Relaxed structures from a DFT study of gaseous RuO2I; name: iododioxoruthenium

They can include metastable forms and fragments. An ion may have rearranged or come apart. Learned potentials proposed many of the starting structures.

The neutral form of RuO2I (1 I, 2 O and 1 Ru atoms, doublet), relaxed in ωB97X-D3(BJ):
4
pbc="F F F"
Ru -0.263 0.08 -0.056
O -0.478 0.733 -1.547
O -1.331 -0.188 1.163
I 2.073 -0.625 0.44

The cation of RuO2I (1 I, 2 O and 1 Ru atoms, charge +1, triplet), relaxed in ωB97X-D3(BJ):
4
pbc="F F F"
Ru -0.26 0.231 -0.001
O -0.466 0.694 -1.549
O -1.308 -0.246 1.153
I 2.034 -0.68 0.397

The anion of RuO2I (1 I, 2 O and 1 Ru atoms, charge -1, singlet), relaxed in ωB97X-D3(BJ):
4
pbc="F F F"
Ru -0.341 0.098 -0.049
O -0.547 0.766 -1.562
O -1.25 -0.253 1.304
I 2.139 -0.611 0.307
